Relaxed point defects in MgSiO3 (R-3)

Each is one defect in a periodic cell, named by the atoms that it adds and removes. Nearby atoms may have rearranged, and its site needn't be the most stable one. Unless it was free, the lattice is the bulk crystal's, which may come from another functional.

One interstitial Cl atom (ClMg16O48Si16, charge -1), loosely relaxed in r2SCAN:
81
Lattice="-4.7307 -8.1939 0 -9.4615 0 0 -4.7307 -2.7313 -9.0413" pbc="T T T"
Mg -9.542 -8.205 -8.726
Mg -11.834 -4.049 -8.719
Mg -14.217 -8.178 -8.638
Mg -7.103 -4.163 -8.593
O -11.33 -8.331 -7.902
O -8.6 -6.642 -7.926
O -10.951 -5.611 -7.919
O -6.079 -5.646 -7.855
O -8.979 -4.116 -7.884
O -13.324 -9.74 -7.804
O -8.584 -9.682 -7.765
O -15.984 -8.236 -7.783
O -13.357 -6.633 -7.772
O -13.571 -4.127 -7.76
O -6.269 -2.593 -7.772
O -11.045 -2.505 -7.782
Si -11.836 -6.879 -7.02
Si -7.092 -6.787 -6.971
Si -9.521 -2.749 -6.93
Si -4.757 -2.742 -6.902
Si -9.491 -5.47 -6.836
Si -11.877 -9.602 -6.731
Si -16.59 -9.531 -6.659
Si -14.168 -5.467 -6.66
O -10.396 -6.86 -6.137
O -7.843 -5.465 -6.146
O -10.125 -4.077 -5.873
O -15.068 -9.751 -5.783
O -10.369 -9.799 -5.799
O -12.44 -8.178 -5.841
O -7.702 -8.1 -5.801
O -15.132 -6.672 -5.786
O -12.636 -5.674 -5.793
O -5.308 -4.071 -5.779
O -8.073 -2.618 -5.807
O -12.784 -2.544 -5.758
Mg -9.506 -8.289 -4.979
Mg -14.182 -8.185 -4.909
Mg -11.852 -4.088 -4.854
Mg -7.1 -4.106 -4.876
Cl -9.211 -6.125 -4.288
Mg -11.839 -6.82 -4.181
Mg -9.469 -2.668 -4.163
Mg -4.723 -2.704 -4.15
Mg -7.041 -6.906 -4.042
O -6.125 -8.424 -3.256
O -10.799 -8.259 -3.267
O -13.652 -6.845 -3.304
O -6.306 -5.211 -3.26
O -3.863 -4.223 -3.264
O -11.239 -2.801 -3.27
O -8.542 -1.107 -3.301
O -6.47 -2.708 -3.249
O -3.842 -1.126 -3.224
O -11.128 -5.257 -3.149
O -8.55 -4.045 -3.094
O -8.233 -6.915 -2.401
Si -4.78 -5.441 -2.402
Si -7.039 -1.274 -2.397
Si -2.324 -1.435 -2.328
Si -14.183 -8.192 -2.159
Si -9.403 -5.423 -2.237
Si -11.871 -4.139 -2.112
Si -7.115 -3.977 -2.083
Si -9.328 -8.19 -1.992
O -12.658 -8.298 -1.301
O -5.38 -6.791 -1.306
O -12.84 -5.335 -1.254
O -5.594 -4.259 -1.276
O -2.949 -2.761 -1.269
O -10.312 -1.267 -1.28
O -5.644 -1.168 -1.258
O -10.09 -6.764 -1.191
O -10.368 -4.302 -1.202
O -7.647 -2.539 -1.244
O -8.051 -5.041 -1.057
O -3.176 -0.471 -1.05
Mg -7.223 -6.838 -0.555
Mg -9.418 -2.771 -0.37
Mg -4.728 -2.709 -0.422
Mg -11.865 -6.775 -0.337

One interstitial Cl atom (ClMg16O48Si16, charge +1), loosely relaxed in r2SCAN:
81
Lattice="-4.7307 -8.1939 0 -9.4615 0 0 -4.7307 -2.7313 -9.0413" pbc="T T T"
Mg -14.194 -8.191 -8.706
Mg -11.793 -4.103 -8.694
Mg -7.054 -4.088 -8.685
Mg -9.438 -8.211 -8.626
O -13.257 -6.668 -7.868
O -6.148 -5.723 -7.937
O -13.581 -4.156 -7.911
O -13.264 -9.679 -7.787
O -8.506 -9.735 -7.779
O -15.971 -8.323 -7.818
O -11.192 -8.234 -7.751
O -8.604 -6.653 -7.826
O -10.866 -5.588 -7.763
O -6.242 -2.495 -7.818
O -8.812 -4.138 -7.739
O -10.962 -2.591 -7.735
Si -7.073 -6.906 -6.987
Si -4.712 -2.737 -6.982
Si -11.794 -6.826 -6.897
Si -14.148 -5.577 -6.883
Si -9.44 -2.699 -6.902
Si -11.801 -9.532 -6.665
Si -9.451 -5.511 -6.705
Si -16.56 -9.613 -6.645
O -5.432 -4.168 -6.181
O -15.065 -6.816 -5.978
O -15.059 -9.775 -5.75
O -10.29 -9.818 -5.775
O -7.699 -8.208 -5.804
O -12.386 -8.12 -5.774
O -10.385 -6.675 -5.778
O -7.945 -5.795 -5.841
O -12.7 -5.635 -5.845
O -12.794 -2.671 -5.784
O -8.04 -2.466 -5.778
O -9.922 -4.076 -5.707
Mg -7.823 -4.131 -5.008
Mg -14.155 -8.185 -4.895
Mg -9.479 -8.2 -4.89
Mg -11.787 -4.117 -4.867
Cl -5.75 -4.71 -4.566
Mg -7.121 -6.906 -4.212
Mg -11.813 -6.819 -4.141
Mg -9.545 -2.58 -4.067
Mg -4.728 -2.624 -4.042
O -10.861 -8.319 -3.251
O -6.122 -8.31 -3.267
O -8.852 -6.813 -3.261
O -10.978 -5.239 -3.255
O -3.843 -1.095 -3.252
O -13.573 -6.816 -3.202
O -8.539 -4.17 -3.203
O -11.261 -2.743 -3.243
O -8.572 -1.116 -3.239
O -3.781 -4.196 -3.116
O -6.472 -2.727 -3.106
O -6.261 -5.398 -2.961
Si -9.46 -5.431 -2.364
Si -2.345 -1.314 -2.36
Si -7.057 -1.314 -2.334
Si -4.635 -5.463 -2.191
Si -14.152 -8.159 -2.119
Si -9.43 -8.144 -2.126
Si -11.81 -4.055 -2.098
Si -7.089 -4.02 -2.017
O -12.632 -8.355 -1.251
O -7.907 -8.333 -1.26
O -10.039 -6.75 -1.261
O -10.295 -4.266 -1.27
O -10.365 -1.186 -1.279
O -5.244 -6.788 -1.16
O -12.692 -5.297 -1.172
O -8.029 -5.268 -1.218
O -7.676 -2.633 -1.18
O -2.926 -2.627 -1.231
O -5.611 -1.16 -1.221
O -5.553 -4.27 -1.147
Mg -9.462 -2.703 -0.435
Mg -11.788 -6.841 -0.327
Mg -7.077 -6.791 -0.345
Mg -4.687 -2.697 -0.348

One interstitial Cl atom (ClMg16O48Si16, charge +3), loosely relaxed in r2SCAN:
81
Lattice="-4.7307 -8.1939 0 -9.4615 0 0 -4.7307 -2.7313 -9.0413" pbc="T T T"
Mg -14.198 -8.215 -8.712
Mg -7.093 -4.094 -8.682
Mg -9.447 -8.219 -8.565
Mg -11.852 -4.108 -8.644
O -13.278 -6.683 -7.887
O -6.166 -5.735 -7.909
O -13.273 -9.696 -7.776
O -8.502 -9.738 -7.786
O -15.959 -8.32 -7.782
O -11.213 -8.261 -7.761
O -8.624 -6.649 -7.822
O -10.88 -5.616 -7.803
O -8.841 -4.148 -7.756
O -6.253 -2.539 -7.765
O -13.692 -4.162 -7.737
O -10.99 -2.594 -7.725
Si -7.115 -6.908 -6.979
Si -4.725 -2.654 -6.978
Si -11.792 -6.836 -6.917
Si -14.194 -5.667 -6.887
Si -9.453 -2.733 -6.898
Si -9.457 -5.488 -6.7
Si -16.553 -9.608 -6.636
Si -11.849 -9.544 -6.649
O -5.767 -4.352 -5.959
O -15.097 -6.805 -5.894
O -12.718 -5.639 -5.866
O -10.313 -9.826 -5.761
O -7.737 -8.218 -5.813
O -12.401 -8.119 -5.778
O -10.412 -6.658 -5.79
O -7.953 -5.777 -5.822
O -12.867 -2.698 -5.754
O -8.064 -2.498 -5.758
O -15.084 -9.791 -5.734
O -9.957 -4.077 -5.739
Mg -14.159 -8.22 -4.893
Mg -9.513 -8.155 -4.91
Mg -11.735 -4.096 -4.886
Mg -7.616 -4.128 -4.937
Cl -5.143 -4.681 -4.54
Mg -7.165 -7.007 -4.272
Mg -11.801 -6.813 -4.152
Mg -9.518 -2.596 -4.096
Mg -4.741 -2.472 -3.993
O -6.298 -5.264 -3.605
O -10.849 -8.324 -3.273
O -8.857 -6.811 -3.284
O -6.1 -8.284 -3.245
O -13.544 -6.77 -3.168
O -10.986 -5.229 -3.235
O -8.562 -4.146 -3.217
O -6.528 -2.751 -3.192
O -11.238 -2.734 -3.226
O -8.572 -1.091 -3.241
O -3.796 -1.045 -3.246
O -3.756 -4.19 -3.035
Si -9.45 -5.442 -2.394
Si -7.059 -1.282 -2.35
Si -2.32 -1.298 -2.34
Si -14.151 -8.164 -2.118
Si -9.41 -8.139 -2.119
Si -4.489 -5.491 -2.085
Si -11.734 -4.027 -2.063
Si -7.168 -3.946 -2.051
O -10.01 -6.748 -1.259
O -7.953 -5.296 -1.332
O -5.595 -4.329 -1.348
O -10.357 -1.161 -1.251
O -5.618 -1.183 -1.265
O -12.635 -8.346 -1.235
O -7.901 -8.335 -1.239
O -5.266 -6.751 -1.191
O -10.241 -4.276 -1.248
O -7.686 -2.607 -1.177
O -2.908 -2.63 -1.213
O -12.638 -5.278 -1.076
Mg -9.487 -2.69 -0.424
Mg -4.716 -2.722 -0.372
Mg -11.743 -6.864 -0.303
Mg -7.081 -6.794 -0.34

One interstitial Cl atom (ClMg16O48Si16, atomic moments summing to 0.9 μB), loosely relaxed in r2SCAN:
81
Lattice="-4.7307 -8.1939 0 -9.4615 0 0 -4.7307 -2.7313 -9.0413" pbc="T T T"
Mg -9.519 -8.2 -8.721
Mg -11.834 -4.05 -8.713
Mg -14.208 -8.171 -8.606
Mg -7.102 -4.144 -8.647
O -11.297 -8.299 -7.863
O -8.599 -6.631 -7.924
O -10.936 -5.6 -7.904
O -8.951 -4.103 -7.882
O -13.309 -9.719 -7.787
O -8.577 -9.687 -7.772
O -15.982 -8.238 -7.795
O -13.342 -6.624 -7.767
O -6.092 -5.632 -7.844
O -13.575 -4.128 -7.77
O -6.271 -2.577 -7.789
O -11.026 -2.511 -7.781
Si -11.821 -6.852 -6.989
Si -7.093 -6.79 -6.983
Si -9.506 -2.744 -6.92
Si -4.752 -2.745 -6.913
Si -9.47 -5.449 -6.848
Si -11.865 -9.593 -6.71
Si -16.583 -9.539 -6.668
Si -14.166 -5.464 -6.66
O -10.363 -6.801 -6.08
O -7.856 -5.493 -6.099
O -15.061 -9.757 -5.785
O -10.37 -9.82 -5.799
O -12.409 -8.162 -5.819
O -7.69 -8.107 -5.815
O -15.112 -6.685 -5.798
O -12.628 -5.667 -5.789
O -10.09 -4.093 -5.843
O -5.307 -4.073 -5.782
O -8.069 -2.605 -5.8
O -12.783 -2.544 -5.763
Mg -9.483 -8.345 -5.002
Mg -14.154 -8.209 -4.915
Mg -11.845 -4.075 -4.87
Mg -7.095 -4.091 -4.892
Mg -11.846 -6.815 -4.16
Cl -9.173 -6.246 -4.242
Mg -9.477 -2.684 -4.161
Mg -4.736 -2.734 -4.153
Mg -6.941 -6.897 -4.147
O -6.133 -8.419 -3.269
O -10.819 -8.273 -3.254
O -13.654 -6.85 -3.297
O -6.312 -5.218 -3.268
O -3.852 -4.235 -3.262
O -11.25 -2.799 -3.263
O -6.498 -2.727 -3.256
O -8.564 -1.122 -3.295
O -3.869 -1.146 -3.237
O -11.08 -5.245 -3.128
O -8.581 -4.088 -3.098
O -8.289 -6.94 -2.567
Si -4.785 -5.449 -2.397
Si -2.341 -1.411 -2.357
Si -7.071 -1.301 -2.391
Si -14.196 -8.193 -2.155
Si -9.476 -5.346 -2.183
Si -11.892 -4.111 -2.11
Si -7.123 -4.005 -2.094
Si -9.398 -8.219 -2.029
O -12.67 -8.315 -1.294
O -5.386 -6.787 -1.304
O -12.835 -5.325 -1.252
O -5.607 -4.272 -1.278
O -2.976 -2.714 -1.273
O -10.347 -1.25 -1.276
O -5.666 -1.188 -1.252
O -10.074 -6.754 -1.216
O -10.39 -4.264 -1.164
O -7.667 -2.576 -1.242
O -8.065 -5.112 -1.081
O -3.195 -0.358 -1.113
Mg -7.176 -6.825 -0.441
Mg -4.749 -2.723 -0.418
Mg -11.858 -6.782 -0.344
Mg -9.43 -2.731 -0.345

One interstitial Cl atom (ClMg16O48Si16, charge +2, atomic moments summing to 0.9 μB), loosely relaxed in r2SCAN:
81
Lattice="-4.7307 -8.1939 0 -9.4615 0 0 -4.7307 -2.7313 -9.0413" pbc="T T T"
Mg -14.182 -8.196 -8.711
Mg -11.782 -4.084 -8.701
Mg -7.065 -4.08 -8.686
Mg -9.449 -8.21 -8.632
O -13.279 -6.657 -7.86
O -6.145 -5.689 -7.884
O -13.575 -4.13 -7.904
O -13.255 -9.677 -7.79
O -8.487 -9.707 -7.78
O -15.935 -8.275 -7.771
O -11.2 -8.227 -7.757
O -8.615 -6.646 -7.835
O -10.876 -5.585 -7.778
O -6.231 -2.491 -7.817
O -8.823 -4.133 -7.739
O -10.958 -2.565 -7.735
Si -7.11 -6.876 -6.979
Si -4.706 -2.698 -6.982
Si -11.796 -6.823 -6.902
Si -14.112 -5.513 -6.896
Si -9.433 -2.685 -6.903
Si -11.804 -9.527 -6.668
Si -9.466 -5.498 -6.716
Si -16.548 -9.598 -6.632
O -5.416 -4.137 -6.132
O -15.059 -6.752 -5.906
O -12.698 -5.617 -5.851
O -10.286 -9.799 -5.781
O -7.696 -8.189 -5.796
O -12.39 -8.108 -5.778
O -10.394 -6.66 -5.786
O -7.956 -5.796 -5.834
O -12.786 -2.652 -5.784
O -8.031 -2.464 -5.777
O -15.05 -9.758 -5.742
O -9.92 -4.066 -5.709
Mg -7.856 -4.134 -5.01
Mg -14.13 -8.196 -4.86
Mg -9.502 -8.189 -4.904
Mg -11.777 -4.114 -4.877
Cl -5.776 -4.786 -4.564
Mg -7.181 -6.988 -4.173
Mg -11.803 -6.816 -4.141
Mg -9.561 -2.581 -4.06
Mg -4.676 -2.609 -4.066
O -10.862 -8.338 -3.266
O -6.103 -8.332 -3.261
O -8.883 -6.812 -3.257
O -10.987 -5.233 -3.254
O -3.83 -1.076 -3.262
O -13.559 -6.835 -3.205
O -8.537 -4.179 -3.198
O -11.279 -2.751 -3.247
O -8.559 -1.141 -3.236
O -3.807 -4.215 -3.137
O -6.441 -2.789 -3.135
O -6.264 -5.465 -2.998
Si -9.479 -5.435 -2.357
Si -2.345 -1.321 -2.352
Si -7.049 -1.319 -2.349
Si -4.622 -5.494 -2.196
Si -14.14 -8.178 -2.11
Si -9.433 -8.147 -2.128
Si -11.815 -4.055 -2.102
Si -7.103 -4.052 -2.019
O -7.907 -8.335 -1.262
O -10.049 -6.758 -1.254
O -10.299 -4.265 -1.263
O -10.363 -1.197 -1.274
O -12.621 -8.368 -1.248
O -5.237 -6.803 -1.164
O -12.693 -5.292 -1.174
O -8.032 -5.285 -1.222
O -5.568 -4.308 -1.177
O -7.656 -2.646 -1.207
O -2.936 -2.634 -1.235
O -5.607 -1.185 -1.247
Mg -9.453 -2.705 -0.443
Mg -4.699 -2.718 -0.364
Mg -11.793 -6.834 -0.322
Mg -7.07 -6.799 -0.344
